Relaxed point defects in GeAs4Te7 (P-3m1)

Each is one defect in a periodic cell, named by the atoms that it adds and removes. Nearby atoms may have rearranged, and its site needn't be the most stable one. Unless it was free, the lattice is the bulk crystal's, which may come from another functional.

One Te vacancy (As28Ge7Te48, charge +1, atomic moments summing to 0.5 μB), relaxed in HSE06:
83
Lattice="8.1527 7.0604 0 10.1908 -3.5302 0 -4.0763 0 -23.1751" pbc="T T T"
Ge 8.226 0.149 -23.153
Ge 10.266 3.524 -23.173
Ge 0.08 0.243 -23.108
Ge 4.123 0.196 -23.077
Te -2.037 1.168 -21.491
Te 4.086 -2.392 -21.431
Te 2.031 1.181 -21.434
Te 6.068 1.173 -21.416
Te 10.159 1.176 -21.438
Te 4.069 4.695 -21.398
Te 8.163 4.707 -21.446
As 8.342 2.546 -19.789
As 12.399 2.455 -19.741
As 2.25 -1.202 -19.601
As 4.187 2.579 -19.622
As 6.205 5.926 -19.623
As 6.194 -1.131 -19.429
As 0.037 2.342 -19.346
Te 10.192 3.501 -18.128
Te 14.278 3.473 -18.104
Te 6.128 3.565 -18.085
Te 0.021 -0.089 -18.046
Te 4.103 -0.098 -18.002
Te 2.012 3.48 -18.007
Te 8.155 -0.029 -17.949
Te 8.105 -2.404 -15.364
Te 4.033 4.615 -15.261
Te 12.154 4.595 -15.244
Te 6.027 1.049 -14.993
Te 1.961 1.14 -14.926
Te 8.018 4.662 -14.877
Te 10.25 1.286 -14.777
As 6.075 -1.43 -13.979
As 5.826 5.968 -13.898
As 12.585 2.447 -13.741
As 10.338 -0.997 -13.374
As 4.058 2.005 -13.39
As 1.734 -1.147 -13.342
As 8.114 2.349 -13.078
Te 4.009 -0.08 -11.679
Te -0.037 -0.076 -11.629
Te 10.106 3.445 -11.562
Te 1.968 3.455 -11.642
Te 8.056 -0.056 -11.537
Te 6.055 3.546 -11.535
As 2.022 1.121 -10.24
As 6.041 1.456 -9.894
As 8.348 4.585 -9.886
As 9.856 0.889 -9.825
As 7.807 -2.481 -9.375
As 12.32 4.481 -9.292
As 4.018 4.811 -9.267
Te 9.907 -1.398 -8.305
Te 8.064 2.264 -8.28
Te 4.022 2.404 -8.257
Te 10.287 5.711 -8.264
Te 5.967 -1.21 -7.922
Te 12.129 2.206 -7.887
Te 6.063 5.853 -7.923
Te 12.135 -0.023 -5.175
Te 0.045 0.02 -5.079
Te 4.089 0.05 -5.107
Te 8.119 0.064 -5.077
Te 6.119 3.579 -5.11
Te 10.191 3.56 -5.144
Te 14.327 3.6 -5.104
As 10.297 1.276 -3.702
As 1.975 1.27 -3.6
As 6.148 1.289 -3.603
As 14.512 1.352 -3.583
As 12.459 4.863 -3.562
As 8.182 -2.169 -3.472
As 8.381 4.82 -3.548
Te 6.128 -1.186 -1.783
Te 10.192 -1.181 -1.758
Te 16.279 2.35 -1.762
Te 10.197 5.861 -1.756
Te 4.048 2.396 -1.699
Te 8.117 2.356 -1.712
Te 12.191 2.362 -1.727
Ge 0.197 0.124 -0.052
Ge 6.167 3.529 -0.09
Ge 10.311 3.531 -0.051

One Te vacancy (As28Ge7Te48), relaxed in HSE06:
83
Lattice="8.1527 7.0604 0 10.1908 -3.5302 0 -4.0763 0 -23.1751" pbc="T T T"
Ge 14.14 3.5 -23.167
Ge 3.99 -0.03 -23.141
Te 6.172 1.18 -21.452
Te 4.142 4.699 -21.46
Te 4.144 -2.362 -21.44
Te -1.963 1.195 -21.45
Te 2.112 1.159 -21.421
Te 10.265 1.166 -21.441
Te 8.239 4.704 -21.422
As 7.994 2.35 -19.672
As 1.883 -1.292 -19.616
As -0.169 2.23 -19.57
As 12.091 2.248 -19.573
As 3.938 2.262 -19.595
As 5.946 5.79 -19.646
As 5.997 -1.265 -19.541
Te 0.039 -0.07 -18.074
Te 8.178 -0.046 -18.066
Te 6.162 3.533 -18.104
Te 10.209 3.456 -18.071
Te 14.301 3.478 -18.072
Te 4.139 -0.028 -18.042
Te 2.102 3.49 -18.043
Te 4.184 -2.366 -15.275
Te 8.344 -2.369 -15.223
Te 10.262 1.143 -15.048
Te 6.118 1.373 -14.984
Te 4.19 4.86 -15.036
Te 2.134 1.186 -14.931
Te 8.209 4.67 -14.884
As 12.243 2.389 -13.92
As 6.238 -1.77 -13.77
As 10.442 -1.04 -13.394
As 4.129 2.122 -13.363
As 5.377 6.544 -13.446
As 1.813 -1.251 -13.297
As 7.942 2.458 -13.326
Te 8.136 -0.054 -11.575
Te 0.132 -0.014 -11.636
Te 4.192 0.043 -11.646
Te 2.067 3.532 -11.639
Te 6.196 3.609 -11.584
Te 10.309 3.514 -11.514
As 2.114 1.174 -10.262
As 9.926 0.92 -9.941
As 6.105 1.472 -9.95
As 8.537 4.538 -9.829
As 7.928 -2.402 -9.41
As 12.435 4.54 -9.377
As 4.201 4.894 -9.197
Te 10.059 -1.355 -8.366
Te 2.305 -1.296 -8.251
Te 8.234 2.303 -8.307
Te 4.215 2.482 -8.197
Te 6.112 -1.096 -7.986
Te 12.321 2.307 -7.875
Te 6.256 5.966 -7.909
Te 6.213 3.594 -5.168
Te 12.251 0.044 -5.131
Te 0.092 0.056 -5.133
Te 4.115 0.101 -5.113
Te 8.188 0.057 -5.079
Te 10.219 3.599 -5.083
Te 14.273 3.615 -5.1
As 1.917 1.219 -3.565
As 6.023 1.253 -3.643
As 14.079 1.273 -3.617
As 8.087 4.749 -3.648
As 12.093 4.76 -3.555
As 7.943 -2.311 -3.5
As 10.014 1.202 -3.5
Te 12.314 2.387 -1.755
Te 6.177 -1.141 -1.726
Te 10.262 -1.14 -1.743
Te 4.154 2.397 -1.73
Te 8.219 2.39 -1.724
Te 16.37 2.38 -1.727
Te 10.256 5.929 -1.73
Ge 12.143 -0.012 -0.016
Ge 3.96 0.055 -0.05
Ge 5.983 3.515 0
Ge 10.089 3.497 -0.001
Ge 14.231 3.491 -0.004
